Relaxed structures from a DFT study of one Ru atom on free-standing monolayer 1T-HfSe2 with one Se vacancy in the upper face

They can include metastable forms and reference structures, such as a clean host or a free molecule. Learned potentials proposed many of the starting structures, and made any amorphous part.

A slab (Hf16RuSe31), relaxed in r2SCAN+rVV10:
48
Lattice="15.019 0 0 -7.5095 13.0068 0 0 0 17" pbc="T T F"
Se 5.497 11.848 6.671
Se 0.076 2.207 6.97
Se 11.145 2.194 7.013
Se 7.47 8.558 7.011
Se -5.563 11.974 6.968
Se -1.895 5.418 7.095
Se 3.745 8.608 7.091
Se -3.767 8.66 7.094
Se -0.01 8.667 7.128
Se 1.815 11.95 7.092
Se 3.774 2.182 7.188
Se 7.463 2.173 7.206
Se 1.913 5.402 7.154
Se 5.611 5.379 7.205
Se 9.348 5.399 7.154
Se -1.877 11.966 7.154
Hf 13.198 0.984 8.292
Hf 7.448 10.941 8.291
Hf 3.8 10.867 8.491
Hf 1.874 1.084 8.573
Hf -0.023 4.329 8.641
Hf -3.774 10.825 8.638
Hf 9.42 1.094 8.656
Hf 11.269 4.301 8.652
Hf -1.9 7.577 8.671
Hf 1.868 7.596 8.69
Hf 5.655 7.614 8.655
Hf 9.357 7.612 8.651
Hf 0.001 10.83 8.69
Hf 5.638 1.065 8.787
Hf 7.511 4.338 8.775
Hf 3.74 4.353 8.787
Se 13.165 3.081 10.075
Se 5.68 9.914 10.135
Se 9.248 9.865 10.073
Se 3.915 12.971 10.135
Se 1.793 3.158 10.227
Se -0.023 6.475 10.215
Se 11.241 6.493 10.204
Se -1.916 9.753 10.214
Se 1.934 9.79 10.166
Ru 6.593 12.479 10.152
Se -3.88 12.983 10.226
Se 5.623 3.249 10.329
Se 9.424 3.22 10.262
Se 3.753 6.55 10.269
Se 7.499 6.556 10.261
Se 0.037 12.985 10.271

A slab (Hf16RuSe31), relaxed in r2SCAN+rVV10:
48
Lattice="15.019 0 0 -7.5095 13.0068 0 0 0 17" pbc="T T F"
Se -5.446 11.989 6.718
Se 5.441 11.989 6.719
Se 7.508 8.455 6.859
Se -0.002 2.172 7.046
Se -3.743 8.627 7.049
Se 3.746 2.147 7.142
Se 11.269 2.147 7.142
Se -1.884 5.373 7.138
Se 1.88 5.373 7.138
Se 3.74 8.627 7.05
Se -0.002 8.654 7.109
Se -1.815 11.976 7.062
Se 1.811 11.976 7.063
Se 7.508 2.2 7.173
Se 5.628 5.381 7.161
Se 9.387 5.381 7.16
Hf 7.508 10.899 7.894
Hf -3.719 10.825 8.486
Hf 3.716 10.825 8.487
Hf 1.753 0.887 8.583
Hf 13.263 0.887 8.584
Hf 5.655 7.603 8.596
Hf 9.36 7.603 8.596
Hf 5.603 1.085 8.687
Hf 9.412 1.085 8.687
Hf -0.002 4.24 8.695
Hf 3.732 4.281 8.704
Hf 11.284 4.281 8.704
Hf -1.867 7.542 8.655
Hf 1.863 7.542 8.655
Hf -0.002 10.842 8.67
Hf 7.508 4.323 8.751
Se 5.807 10.026 9.932
Se 9.209 10.026 9.932
Ru 7.507 12.229 10.027
Se -1.938 9.77 10.147
Se 1.934 9.77 10.148
Se 1.844 3.103 10.199
Se 13.171 3.103 10.199
Se -0.002 6.485 10.22
Se 3.792 6.543 10.195
Se 11.223 6.543 10.195
Se 7.508 6.604 10.214
Se -3.831 12.945 10.157
Se 3.826 12.946 10.158
Se -0.002 12.982 10.235
Se 5.62 3.238 10.282
Se 9.396 3.239 10.282

A slab (Hf16RuSe31), relaxed in r2SCAN+rVV10:
48
Lattice="15.019 0 0 -7.5095 13.0068 0 0 0 17" pbc="T T F"
Ru 5.616 9.681 6.694
Se 7.727 8.395 6.834
Se 3.507 8.505 6.915
Se 5.696 12.124 6.919
Se 3.93 2.262 6.978
Se 11.092 2.297 6.978
Se 7.515 2.181 7.138
Se 1.863 5.378 7.125
Se 5.655 5.376 7.097
Se -0.058 8.633 7.104
Se -3.735 8.65 7.134
Se -1.891 11.93 7.119
Se 1.849 11.935 7.06
Se 0.016 2.14 7.159
Se -1.903 5.416 7.181
Se 9.415 5.372 7.165
Se -5.711 11.964 7.171
Hf 12.862 1.236 8.353
Hf 2.163 1.252 8.381
Hf 7.374 10.519 8.351
Hf 5.603 7.699 8.508
Hf 3.895 10.762 8.465
Hf -3.782 10.815 8.649
Hf 0.046 10.788 8.609
Hf 9.347 1.027 8.677
Hf 5.719 1.058 8.694
Hf 0.014 4.364 8.687
Hf 3.799 4.473 8.704
Hf -1.87 7.615 8.726
Hf 1.88 7.612 8.687
Hf 9.378 7.576 8.719
Hf 7.507 4.378 8.755
Hf 11.228 4.405 8.785
Se 3.682 0.051 10.149
Se 9.274 9.79 10.143
Se 3.866 12.993 10.075
Se 13.151 3.108 10.172
Se 1.908 3.164 10.158
Se 5.616 3.246 10.24
Se 3.779 6.574 10.223
Se 7.444 6.564 10.206
Se -1.885 9.801 10.227
Se 1.941 9.789 10.156
Se 0.018 12.968 10.247
Se 9.374 3.206 10.255
Se -3.76 6.523 10.306
Se -0.006 6.484 10.262
Se 5.673 9.809 10.252

A slab (Hf16RuSe31), relaxed in r2SCAN+rVV10:
48
Lattice="15.019 0 0 -7.5095 13.0068 0 0 0 17" pbc="T T F"
Se 5.443 11.853 6.645
Se -5.515 11.944 6.691
Se 0.011 2.268 6.838
Se 3.808 2.208 6.891
Se 7.497 8.63 6.908
Se -1.844 11.94 6.931
Se 1.783 11.937 6.943
Se 7.553 2.248 6.974
Se 11.294 2.277 7.047
Se 5.661 5.478 6.973
Se 9.264 5.617 6.97
Se 3.629 8.6 6.977
Se 1.801 5.374 7.072
Se -0.068 8.606 7.1
Se -3.78 8.656 7.104
Se -1.846 5.313 7.285
Hf 7.457 11.052 8.109
Hf 13.238 0.916 8.247
Hf 1.76 0.945 8.429
Hf 5.609 1.14 8.435
Hf 3.735 4.313 8.446
Hf 10.96 4.534 8.412
Hf -3.727 10.934 8.447
Hf 9.393 1.105 8.524
Hf 5.579 7.67 8.534
Hf 3.704 10.841 8.451
Hf 7.383 4.379 8.578
Hf -0.011 10.867 8.577
Hf 0.101 4.14 8.73
Hf -1.895 7.584 8.711
Hf 1.848 7.561 8.661
Hf 9.261 7.823 8.657
Se 5.655 9.896 9.928
Ru -7.297 12.84 9.943
Se 3.774 0.044 10.017
Se -5.879 10.235 10.031
Se 3.786 12.985 9.961
Se 7.504 0.038 10.069
Se 2.126 3.183 10.111
Se 5.665 3.241 10.099
Se 9.42 3.294 10.088
Se 3.777 6.499 10.101
Se 11.123 6.533 10.15
Se 7.45 6.588 10.126
Se -1.953 9.829 10.128
Se 1.865 9.779 10.105
Se -0.036 6.387 10.22
Se -0.949 2.105 10.355

A slab (Hf16RuSe31, net moment 2 μB), relaxed in r2SCAN+rVV10:
48
Lattice="15.019 0 0 -7.5095 13.0068 0 0 0 17" pbc="T T F"
Se 0.006 2.333 6.778
Se -5.491 11.849 6.78
Se 11.07 2.274 6.875
Se 7.502 8.455 6.878
Se 3.678 2.126 7.04
Se 9.301 5.374 6.985
Se -1.903 5.455 6.959
Se 1.913 5.483 7.009
Se -3.74 8.638 6.96
Se 0.072 8.716 7.039
Se -1.808 11.927 7.01
Se 7.466 2.146 7.078
Se 5.589 5.397 7.077
Se 3.799 8.75 7.106
Se 1.963 11.926 7.105
Se 5.766 12.002 7.225
Hf 13.095 1.428 8.266
Hf 7.78 10.631 8.272
Hf 1.461 0.846 8.473
Hf 0.034 4.408 8.502
Hf 11.212 4.4 8.508
Hf 9.412 7.51 8.511
Hf -1.845 7.608 8.497
Hf -3.678 10.832 8.502
Hf 5.513 1.08 8.57
Hf 9.367 1.099 8.629
Hf 3.695 4.238 8.569
Hf 7.444 4.295 8.635
Hf 1.93 7.613 8.623
Hf 5.634 7.562 8.629
Hf 0.047 10.876 8.624
Hf 3.811 10.872 8.767
Ru 6.864 12.641 9.475
Se 1.737 3.115 10.036
Se -1.896 3.309 10.042
Se -5.594 9.716 10.045
Se -3.948 12.96 10.036
Se 11.393 0.14 10.106
Se 9.399 3.288 10.143
Se -3.731 6.519 10.086
Se -0.008 6.512 10.101
Se 7.545 6.5 10.144
Se -1.878 9.748 10.102
Se 5.813 9.8 10.109
Se 7.479 0.023 10.159
Se 5.565 3.217 10.173
Se 3.756 6.469 10.159
Se 1.896 9.769 10.222

A slab (Hf16RuSe31, net moment 2 μB), relaxed in r2SCAN+rVV10:
48
Lattice="15.019 0 0 -7.5095 13.0068 0 0 0 17" pbc="T T F"
Se 0 2.422 6.798
Se -5.417 11.798 6.802
Se 5.409 11.796 6.796
Se 3.868 2.235 6.933
Se 11.148 2.235 6.935
Se 7.508 8.539 6.932
Ru 15.014 0.001 7.128
Se 7.507 2.191 7.08
Se 5.647 5.41 7.077
Se 9.365 5.41 7.079
Se -1.903 5.469 7.074
Se 1.894 5.468 7.073
Se -3.726 8.633 7.076
Se 3.721 8.632 7.073
Se -0.003 8.673 7.114
Se -1.83 11.919 7.075
Se 1.821 11.92 7.074
Hf 1.995 1.157 8.319
Hf 13.02 1.154 8.321
Hf 7.506 10.7 8.318
Hf 5.654 1.057 8.611
Hf 9.36 1.057 8.611
Hf 0.004 4.311 8.585
Hf 3.75 4.372 8.608
Hf 11.275 4.371 8.61
Hf 5.598 7.575 8.608
Hf 9.416 7.575 8.61
Hf -3.782 10.851 8.589
Hf 3.78 10.851 8.585
Hf 7.513 4.329 8.704
Hf -1.87 7.594 8.679
Hf 1.864 7.596 8.676
Hf -0.001 10.826 8.678
Se 3.64 0.044 10.079
Se 11.374 0.041 10.079
Se 1.852 3.136 10.08
Se 13.16 3.136 10.079
Se 5.719 9.834 10.08
Se 9.291 9.834 10.08
Se 7.507 0.025 10.204
Se 5.6 3.238 10.178
Se 9.41 3.237 10.181
Se -0.001 6.471 10.2
Se 3.774 6.493 10.201
Se 7.507 6.539 10.178
Se 11.241 6.492 10.204
Se -1.91 9.774 10.202
Se 1.903 9.772 10.2

A slab (Hf16RuSe31, net moment 2 μB), relaxed in r2SCAN+rVV10:
48
Lattice="15.019 0 0 -7.5095 13.0068 0 0 0 17" pbc="T T F"
Se -0.032 2.335 6.779
Se 5.465 11.853 6.78
Se 3.923 2.277 6.876
Se 7.491 8.458 6.876
Se 11.315 2.129 7.041
Se 5.692 5.376 6.984
Se -1.938 5.484 7.01
Se 1.876 5.456 6.96
Se 3.715 8.64 6.959
Se -0.097 8.717 7.039
Se 1.783 11.929 7.009
Se 7.528 2.149 7.077
Se 9.405 5.399 7.078
Se -3.823 8.751 7.103
Se -1.988 11.929 7.103
Se -5.791 12.005 7.226
Hf 1.898 1.43 8.269
Hf 7.214 10.634 8.27
Hf 13.532 0.85 8.474
Hf -0.056 4.412 8.504
Hf 3.783 4.402 8.509
Hf 5.581 7.515 8.509
Hf 1.821 7.613 8.497
Hf 3.654 10.838 8.503
Hf 5.625 1.103 8.628
Hf 9.479 1.085 8.57
Hf 11.301 4.24 8.571
Hf 7.551 4.3 8.634
Hf -1.954 7.615 8.624
Hf 9.359 7.566 8.628
Hf -0.07 10.879 8.623
Hf -3.833 10.872 8.762
Ru -6.892 12.642 9.476
Se -1.763 3.117 10.038
Se 1.871 3.311 10.044
Se 5.569 9.718 10.044
Se 3.92 12.962 10.037
Se 3.601 0.14 10.104
Se 5.595 3.291 10.142
Se -0.017 6.515 10.102
Se 3.707 6.522 10.086
Se 7.449 6.502 10.142
Se 1.851 9.751 10.102
Se 9.181 9.804 10.104
Se 7.514 0.025 10.158
Se 9.427 3.219 10.173
Se 11.237 6.473 10.158
Se -1.921 9.771 10.221
